Relaxed structures: I-43m Pd16S7(110) on Fm-3m CoSi2(110)

2 cells of Pd16S7(110) on 6 of CoSi2(110), with [001] along [1-1-1]; the film is strained by +2.6% and +2.6% in the plane and −2.7% along its normal. The learned potential PET-MAD placed the film on the substrate, for up to three pairs of terminations. DFT then relaxed up to 6 Å on each side of the interface, with the rest of the substrate held and the rest of the film rigid, and the same atoms of each slab alone.

The interface (42 Co, 64 Pd, 28 S and 84 Si atoms), relaxed in r2SCAN+rVV10:
218
Lattice="7.5065 5.3079 0 -7.5065 10.6159 0 0 0 38.4" pbc="T T F"
Si -1.88 4.032 7.424
Si 1.873 4.032 7.424
Si 5.627 4.032 7.424
Co -0.005 5.311 7.36
Co 3.749 5.311 7.36
Co 7.502 5.311 7.36
Si -1.879 6.587 7.429
Si 1.874 6.587 7.429
Si 5.627 6.587 7.429
Si -5.633 9.34 7.424
Si -1.88 9.34 7.424
Si 1.873 9.34 7.424
Co -3.758 10.619 7.36
Co -0.005 10.619 7.36
Co 3.749 10.619 7.36
Si -5.633 11.894 7.429
Si -1.879 11.894 7.429
Si 1.874 11.894 7.429
Si 0 1.322 9.203
Co -1.877 2.656 9.229
Co 1.876 2.656 9.229
Si 0 3.992 9.203
Si 3.753 3.993 9.203
Si -3.753 6.63 9.203
Si 0 6.63 9.203
Si 3.753 6.63 9.203
Co -5.631 7.964 9.229
Co -1.877 7.964 9.229
Co 1.876 7.964 9.229
Si -3.753 9.3 9.203
Si 0 9.3 9.203
Si 3.753 9.3 9.203
Si -3.753 11.938 9.203
Si 0 11.938 9.203
Co -1.877 13.272 9.229
Si 0 14.608 9.203
Si 1.876 1.327 11.103
Si -1.877 3.986 11.105
Si 1.876 3.986 11.105
Si 5.63 3.986 11.105
Co -0.002 5.308 11.07
Co 3.751 5.309 11.07
Co 7.505 5.309 11.07
Si -1.877 6.635 11.103
Si 1.876 6.635 11.103
Si 5.63 6.635 11.103
Si -5.63 9.294 11.105
Si -1.877 9.294 11.105
Si 1.876 9.294 11.105
Co -3.755 10.616 11.07
Co -0.002 10.616 11.07
Co 3.751 10.616 11.07
Si -1.877 11.943 11.103
Si 1.876 11.943 11.103
Si 0 1.327 12.954
Co -1.877 2.654 12.954
Co 1.877 2.654 12.954
Si 0 3.981 12.954
Si 3.753 3.981 12.954
Si -3.753 6.635 12.954
Si 0 6.635 12.954
Si 3.753 6.635 12.954
Co -5.63 7.962 12.954
Co -1.877 7.962 12.954
Co 1.877 7.962 12.954
Si -3.753 9.289 12.954
Si 0 9.289 12.954
Si 3.753 9.289 12.954
Si -3.753 11.943 12.954
Si 0 11.943 12.954
Co -1.877 13.27 12.954
Si 0 14.597 12.954
Si 1.871 3.969 14.836
Si 5.617 3.987 14.815
Co -0.002 5.322 14.833
Co 7.495 5.309 14.811
Si 5.62 6.646 14.84
Si -5.631 9.298 14.802
Si -1.88 9.276 14.847
Co -3.749 10.61 14.845
Co 0.002 10.603 14.827
Si -5.629 11.938 14.825
Si -1.881 11.938 14.821
Si 1.89 11.916 14.794
Si -1.876 3.96 14.86
Co -3.732 5.296 14.85
Co 3.738 5.321 14.875
Si -1.873 6.663 14.861
Si 1.876 6.663 14.857
Si 1.891 9.28 14.86
Co -5.6 7.949 16.623
Si -0.003 11.968 16.642
Si -0.014 1.261 16.703
Co 1.872 2.615 16.71
Si 0.001 3.972 16.667
Si 3.738 4.01 16.75
Si -3.74 6.6 16.719
Si 0.012 6.63 16.714
Si 0.007 9.344 16.742
Si -3.794 11.895 16.75
Co -1.95 13.274 16.673
Si 0.006 14.582 16.66
Si 3.737 6.594 16.8
Co 5.6 7.928 16.757
Co -1.889 8.014 16.788
Co 1.88 7.986 16.772
Si -3.775 9.337 16.757
Si 3.763 9.313 16.781
Si 1.887 3.911 18.444
Si -1.849 6.583 18.449
Si 1.901 11.875 18.407
Si 1.891 6.633 18.55
Si -5.654 9.145 18.511
Si -1.862 11.999 18.493
Si -1.82 14.598 18.488
Si 1.71 1.382 18.619
Si -1.731 3.935 18.583
Co 0.061 5.254 18.555
Si 5.645 6.559 18.554
Si -1.92 9.412 18.578
Co -0.015 10.762 18.568
Co 0.025 15.817 18.59
Co -3.71 5.287 18.7
Si 1.749 9.276 18.683
Co -3.865 10.666 18.73
Co 3.817 5.24 18.821
Pd -0.34 13.327 19.942
Pd -0.298 2.046 20.105
Pd -4.718 7.705 20.197
Pd 1.859 5.026 20.43
Pd -0.444 9.039 20.375
Pd -1 6.393 20.548
S -3.068 12.095 20.451
Pd 1.829 7.712 20.606
S 4.471 9.49 20.628
Pd -5.841 10.284 20.602
Pd 4.496 7.184 20.814
Pd 2.341 2.327 20.886
Pd 2.329 10.342 20.978
S 4.364 4.92 21.105
Pd -3.009 9.863 21.074
S 0.14 11.174 21.372
S -2.872 7.646 21.699
S 0.445 3.18 21.99
Pd 6.565 4.953 21.975
Pd 0.958 13.102 22.385
Pd -2.179 12.947 22.509
Pd 0.644 5.361 22.649
Pd -2.113 4.86 22.655
Pd -0.849 7.906 22.723
S -6.338 10.02 22.888
Pd 3.193 3.983 22.983
S 1.357 7.476 23
Pd -1.287 10.486 23.141
Pd -4.386 11.328 23.137
Pd -1.246 2.243 23.191
Pd -4.212 6.538 23.185
Pd 3.403 8.487 23.169
Pd 5.348 4.914 24.642
Pd 0.456 0.68 24.743
S 2.311 2.641 24.717
S -1.435 5.416 24.738
S 4.642 7.107 24.742
Pd -5.236 8.875 24.746
S -2.863 9.851 24.739
S -1.513 13.355 24.651
Pd 2.393 6.179 24.755
S 2.185 10.639 24.775
Pd 0.346 12.046 24.782
Pd 0.396 3.959 24.867
Pd -2.212 7.609 24.876
Pd 0.594 8.803 24.859
Pd 3.131 8.676 26.15
Pd -4.376 11.33 26.15
Pd -1.198 2.293 26.296
Pd 3.162 4.078 26.296
Pd -4.344 6.732 26.296
Pd -1.198 10.255 26.296
S 1.094 7.25 26.61
S -6.413 9.904 26.61
Pd -2.208 4.908 26.788
Pd -2.208 12.87 26.788
Pd 6.421 4.911 27.319
Pd 0.667 5.087 27.314
Pd -1.085 7.565 27.319
Pd 0.667 13.049 27.314
S 0.302 2.888 27.882
S 4.226 5.299 27.878
S -3.28 7.953 27.878
S 0.302 10.85 27.882
Pd 2.451 2.342 28.31
Pd 4.433 7.507 28.311
Pd -3.074 10.161 28.311
Pd 2.451 10.304 28.31
Pd 1.725 7.689 28.745
Pd -5.782 10.343 28.745
S -2.913 4.416 28.895
S -2.912 12.378 28.895
Pd -0.556 1.453 29.441
Pd 2.592 4.959 29.437
Pd -4.915 7.613 29.437
Pd -0.556 9.415 29.441
Pd 5.106 3.827 29.796
Pd -0.792 4.199 29.795
Pd -2.401 6.481 29.796
Pd -0.792 12.161 29.795
Pd 0.195 6.604 30.795
Pd 0.195 14.566 30.795
Pd 1.643 2.229 30.863
Pd 4.058 6.771 30.86
Pd -3.448 9.425 30.86
Pd 1.643 10.191 30.863
S 2.12 7.966 31.039
S -5.386 10.62 31.039
S 1.082 4.451 31.078
S 5.967 5.507 31.084
S -1.54 8.16 31.084
S 1.082 12.412 31.078

The strained slab of I-43m Pd16S7(110) alone (64 Pd and 28 S atoms), relaxed in r2SCAN+rVV10:
92
Lattice="7.5065 5.3079 0 -7.5065 10.6159 0 0 0 24" pbc="T T F"
S -2.791 4.238 6.73
Pd -2.426 6.508 6.681
Pd -0.732 12.14 6.67
S -3.007 12.521 6.733
Pd -0.599 1.377 6.78
Pd 2.524 4.93 6.782
Pd -5.061 7.62 6.801
Pd -0.59 9.268 6.8
Pd 1.621 7.601 7.225
Pd -5.886 10.257 7.224
Pd 2.61 10.186 7.434
Pd -3.121 10.325 7.439
Pd 2.386 2.306 7.494
Pd 4.387 7.424 7.497
S -3.205 8.14 7.978
S 0.52 10.841 7.969
S 0.315 2.906 8.055
S 4.266 5.274 8.064
Pd 6.406 4.761 8.576
Pd 0.539 5.093 8.574
Pd -1.066 7.589 8.791
Pd 0.717 13.033 8.8
Pd -2.235 4.792 8.972
Pd -2.306 12.859 8.975
S 1.12 7.205 9.335
S -6.42 9.913 9.335
Pd -4.23 6.736 9.524
Pd -1.141 10.331 9.52
Pd -1.242 2.286 9.592
Pd 3.165 4.011 9.596
Pd 3.058 8.562 9.667
Pd -4.5 11.29 9.667
Pd 0.429 0.678 11.132
Pd 0.303 4.046 11.139
Pd 5.344 4.878 11.143
S -1.554 5.397 11.057
Pd 2.209 6.123 11.134
Pd 0.48 8.656 11.129
Pd -5.263 8.82 11.131
S -2.844 9.841 11.083
S 2.252 10.592 11.079
S -1.506 13.293 11.059
S 2.153 2.612 11.15
S 4.613 7.103 11.15
Pd -2.195 7.597 11.201
Pd 0.354 11.953 11.2
Pd 3.118 8.64 12.522
Pd -4.388 11.294 12.522
Pd -1.21 2.257 12.668
Pd 3.15 4.042 12.668
Pd -4.357 6.696 12.668
Pd -1.21 10.219 12.668
S 1.082 7.213 12.982
S -6.425 9.867 12.982
Pd -2.221 4.872 13.16
Pd -2.221 12.834 13.16
Pd 6.409 4.875 13.691
Pd 0.655 5.05 13.686
Pd -1.097 7.529 13.691
Pd 0.655 13.012 13.686
S 0.29 2.851 14.254
S 4.214 5.263 14.25
S -3.292 7.917 14.25
S 0.29 10.813 14.254
Pd 2.438 2.306 14.682
Pd 4.421 7.47 14.683
Pd -3.086 10.124 14.683
Pd 2.439 10.268 14.682
Pd 1.712 7.653 15.117
Pd -5.794 10.307 15.117
S -2.925 4.379 15.268
S -2.925 12.341 15.268
Pd -0.569 1.417 15.813
Pd 2.58 4.922 15.809
Pd -4.927 7.576 15.809
Pd -0.569 9.379 15.813
Pd 5.093 3.791 16.168
Pd -0.805 4.162 16.167
Pd -2.413 6.444 16.168
Pd -0.805 12.124 16.167
Pd 1.631 2.192 17.235
Pd 0.183 6.568 17.167
Pd 4.046 6.735 17.232
Pd -3.461 9.389 17.232
Pd 1.631 10.154 17.235
Pd 0.183 14.53 17.167
S 2.108 7.929 17.411
S -5.399 10.583 17.411
S 1.07 4.414 17.45
S 5.955 5.47 17.456
S -1.552 8.124 17.456
S 1.07 12.376 17.45

The interface (42 Co, 64 Pd, 28 S and 84 Si atoms), relaxed in r2SCAN+rVV10:
218
Lattice="7.5065 5.3079 0 -7.5065 10.6159 0 0 0 38.4" pbc="T T F"
Co -0.005 5.311 7.3
Co 3.749 5.311 7.3
Co 7.502 5.311 7.3
Co -3.758 10.619 7.3
Co -0.005 10.619 7.3
Co 3.749 10.619 7.3
Si -1.88 4.032 7.363
Si 1.873 4.032 7.363
Si 5.627 4.032 7.363
Si -1.879 6.587 7.369
Si 1.874 6.587 7.369
Si 5.627 6.587 7.369
Si -5.633 9.34 7.363
Si -1.88 9.34 7.363
Si 1.873 9.34 7.363
Si -5.633 11.894 7.369
Si -1.879 11.894 7.369
Si 1.874 11.894 7.369
Si 0 1.322 9.143
Si 0 3.992 9.143
Si 3.753 3.993 9.143
Si -3.753 6.63 9.143
Si 0 6.63 9.143
Si 3.753 6.63 9.143
Si -3.753 9.3 9.143
Si 0 9.3 9.143
Si 3.753 9.3 9.143
Si -3.753 11.938 9.143
Si 0 11.938 9.143
Si 0 14.608 9.143
Co -1.877 2.656 9.169
Co 1.876 2.656 9.169
Co -5.631 7.964 9.169
Co -1.877 7.964 9.169
Co 1.876 7.964 9.169
Co -1.877 13.272 9.169
Si 1.876 1.327 11.043
Si -1.877 3.986 11.045
Si 1.876 3.986 11.045
Si 5.63 3.986 11.045
Co -0.002 5.308 11.01
Co 3.751 5.309 11.01
Co 7.505 5.309 11.01
Si -1.877 6.635 11.043
Si 1.876 6.635 11.043
Si 5.63 6.635 11.043
Si -5.63 9.294 11.045
Si -1.877 9.294 11.045
Si 1.876 9.294 11.045
Co -3.755 10.616 11.01
Co -0.002 10.616 11.01
Co 3.751 10.616 11.01
Si -1.877 11.943 11.043
Si 1.876 11.943 11.043
Si 0 1.327 12.894
Co -1.877 2.654 12.894
Co 1.877 2.654 12.894
Si 0 3.981 12.894
Si 3.753 3.981 12.894
Si -3.753 6.635 12.894
Si 0 6.635 12.894
Si 3.753 6.635 12.894
Co -5.63 7.962 12.894
Co -1.877 7.962 12.894
Co 1.877 7.962 12.894
Si -3.753 9.289 12.894
Si 0 9.289 12.894
Si 3.753 9.289 12.894
Si -3.753 11.943 12.894
Si 0 11.943 12.894
Co -1.877 13.27 12.894
Si 0 14.597 12.894
Co 0.003 10.601 14.744
Si -1.886 11.919 14.748
Si -1.869 3.976 14.785
Si 1.866 3.987 14.761
Co -3.739 5.313 14.791
Co -0.003 5.327 14.805
Co 3.755 5.322 14.773
Co 7.494 5.299 14.756
Si -1.873 6.668 14.8
Si 1.879 6.654 14.774
Si 5.632 6.659 14.786
Si -5.632 9.274 14.767
Si -1.883 9.269 14.795
Si 1.884 9.288 14.766
Co -3.763 10.592 14.803
Si -5.629 11.939 14.759
Si 1.883 11.942 14.764
Si -1.89 14.58 14.763
Si 0.013 1.302 16.597
Si 3.736 3.991 16.608
Si -0.002 9.319 16.631
Si -0.003 11.933 16.57
Co -1.909 13.204 16.643
Si 0.008 14.581 16.595
Co -1.856 2.693 16.72
Co 1.872 2.657 16.651
Si 0.036 4.038 16.694
Si -3.755 6.606 16.668
Si 0.029 6.636 16.689
Si 3.767 6.631 16.65
Co 1.903 7.985 16.663
Si -3.771 9.338 16.734
Si 3.742 9.319 16.663
Si -3.81 11.912 16.657
Co 1.869 13.262 16.661
Co -1.889 7.986 16.75
Si 5.621 4.016 18.246
Si 1.724 1.308 18.438
Si -1.842 4.033 18.448
Si -1.869 6.54 18.387
Si 5.696 6.568 18.364
Si 1.908 6.664 18.448
Co 0.002 10.719 18.429
Si -1.926 11.876 18.445
Si 1.956 3.959 18.451
Co 3.825 5.294 18.528
Si -5.585 9.215 18.502
Si 1.757 9.336 18.475
Si -1.885 9.415 18.493
Si 1.962 11.9 18.456
Co -0.018 15.866 18.468
Co 0.135 5.33 18.679
Co 3.787 10.535 18.652
Co -3.844 10.787 18.722
Pd -4.49 7.786 20.205
S -0.728 4.03 20.339
S -0.736 12.315 20.288
Pd 1.236 2.639 20.392
Pd 1.276 7.876 20.354
Pd 2.333 5.237 20.486
S 5.073 6.211 20.484
S -4.223 12.055 20.524
Pd -1.339 14.632 20.459
Pd -1.315 6.485 20.599
S -2.098 8.684 20.58
S 3.224 9.441 20.551
Pd -6.139 10.201 20.572
Pd 1.262 10.889 20.63
Pd -3.583 10.188 21.736
Pd 3.955 3.176 21.893
Pd 3.808 7.598 21.888
Pd -0.517 1.171 21.966
Pd -3.618 5.765 22.023
Pd -0.433 9.253 22.066
S -5.836 8.773 22.449
S 1.554 6.131 22.513
Pd -1.428 11.924 22.491
Pd -1.403 3.948 22.574
Pd 1.345 3.875 23.041
Pd 1.362 11.901 23.11
Pd -0.523 14.522 23.089
Pd -0.575 6.611 23.165
S 1.1 1.664 23.5
S 4.819 4.469 23.563
S -2.712 7.175 23.59
S 1.162 9.702 23.616
Pd -4.181 11.892 23.987
Pd 5.162 6.676 24.084
Pd 3.36 9.242 24.084
Pd -2.359 9.388 24.094
Pd 2.331 6.601 24.59
Pd -5.189 9.281 24.57
S -1.975 11.597 24.701
S -1.952 3.572 24.755
Pd 0.111 0.414 25.124
Pd 3.259 3.94 25.12
Pd -4.248 6.594 25.12
Pd 0.111 8.375 25.124
Pd 0.08 5.011 25.266
Pd 0.08 12.973 25.266
Pd 4.813 5.689 26.634
Pd -2.693 8.343 26.634
Pd 2.277 9.28 26.628
Pd -5.23 11.934 26.628
Pd -0.821 2.485 26.67
S 1.565 3.555 26.683
Pd -2.612 5.018 26.662
S -0.823 6.928 26.696
S 2.954 7.066 26.664
S -4.552 9.72 26.664
Pd -0.821 10.447 26.67
S 1.566 11.517 26.683
Pd -2.613 12.98 26.662
S -0.823 14.89 26.696
Pd -0.019 4.961 28.133
Pd -0.018 12.923 28.133
Pd 3.273 3.989 28.249
Pd -4.234 6.643 28.249
Pd 0.172 0.427 28.257
Pd 0.172 8.389 28.257
S -1.994 3.559 28.461
S -1.994 11.521 28.461
Pd 2.203 6.528 28.717
Pd -5.304 9.182 28.717
Pd 5.091 6.676 29.109
Pd 3.304 9.201 29.1
Pd -2.416 9.33 29.109
Pd -4.203 11.855 29.1
S 1.185 1.751 29.885
S 4.855 4.502 29.881
S -2.651 7.156 29.881
S 1.185 9.713 29.885
Pd 1.356 3.966 30.291
Pd -0.503 6.592 30.29
Pd 1.356 11.928 30.291
Pd -0.503 14.554 30.29
Pd -1.493 3.916 30.608
Pd -1.492 11.878 30.608
S 1.695 6.177 30.96
S -5.811 8.831 30.96
Pd -0.638 1.283 31.073
Pd 3.803 2.942 31.074
Pd -3.704 5.596 31.074
Pd -0.638 9.245 31.073
Pd 3.633 7.546 31.151
Pd -3.873 10.2 31.151

The strained slab of I-43m Pd16S7(110) alone (64 Pd and 28 S atoms), relaxed in r2SCAN+rVV10:
92
Lattice="7.5065 5.3079 0 -7.5065 10.6159 0 0 0 24" pbc="T T F"
S -0.861 4.338 6.549
S 5.525 6.119 6.488
S -1.982 8.776 6.49
S 2.951 9.761 6.494
S -0.86 12.298 6.548
S -4.559 12.416 6.492
Pd 1.085 3.125 6.835
Pd -1.358 6.576 6.836
Pd 1.084 11.082 6.834
Pd -1.354 14.537 6.838
Pd 4.749 8.301 6.956
Pd -2.76 10.958 6.956
Pd 3.692 5.817 7.807
Pd 2.054 8.136 7.814
Pd -3.809 8.474 7.818
Pd -5.457 10.785 7.804
Pd -0.48 1.299 8.15
Pd 3.909 3.055 8.152
Pd -3.597 5.709 8.155
Pd -0.48 9.262 8.153
S 1.57 6.051 8.772
S -5.938 8.707 8.772
Pd -1.221 4.084 8.866
Pd -1.221 12.047 8.866
Pd 1.408 3.824 9.388
Pd -0.582 6.647 9.388
Pd 1.408 11.787 9.386
Pd -0.584 14.609 9.391
S 1.116 1.626 9.773
S 4.753 4.455 9.772
S -2.751 7.109 9.773
S 1.117 9.59 9.775
Pd 5.146 6.667 10.297
Pd 3.335 9.229 10.298
Pd -2.359 9.322 10.3
Pd -4.173 11.882 10.296
Pd 2.287 6.569 10.864
Pd -5.22 9.224 10.864
S -1.958 3.565 10.978
S -1.959 11.528 10.978
Pd 0.116 0.403 11.383
Pd 3.264 3.929 11.379
Pd -4.242 6.583 11.379
Pd 0.116 8.365 11.383
Pd 0.086 5 11.525
Pd 0.086 12.962 11.525
Pd -0.815 2.475 12.929
S 1.571 3.544 12.942
Pd -2.607 5.007 12.921
Pd 4.819 5.678 12.893
S 2.96 7.055 12.923
Pd -2.688 8.332 12.893
Pd 2.283 9.269 12.887
S -4.547 9.709 12.923
Pd -0.815 10.436 12.929
S 1.571 11.506 12.942
Pd -5.224 11.923 12.887
Pd -2.607 12.969 12.921
S -0.817 6.918 12.955
S -0.817 14.879 12.955
Pd -0.013 4.95 14.392
Pd -0.013 12.912 14.392
Pd 0.177 0.416 14.516
Pd 3.279 3.978 14.508
Pd -4.228 6.632 14.508
Pd 0.177 8.378 14.516
S -1.989 3.549 14.72
S -1.989 11.51 14.72
Pd 2.208 6.517 14.976
Pd -5.298 9.171 14.976
Pd 5.097 6.665 15.368
Pd 3.309 9.19 15.359
Pd -2.41 9.319 15.368
Pd -4.197 11.844 15.359
S 1.191 1.74 16.144
S 4.861 4.491 16.14
S -2.645 7.145 16.14
S 1.191 9.702 16.144
Pd -0.497 6.581 16.549
Pd -0.497 14.543 16.549
Pd 1.362 3.955 16.55
Pd 1.362 11.917 16.55
Pd -1.487 3.905 16.867
Pd -1.487 11.867 16.867
S 1.701 6.166 17.219
S -5.806 8.82 17.219
Pd -0.632 1.272 17.332
Pd 3.808 2.931 17.333
Pd -3.698 5.585 17.333
Pd -0.632 9.234 17.332
Pd 3.639 7.535 17.41
Pd -3.868 10.189 17.41
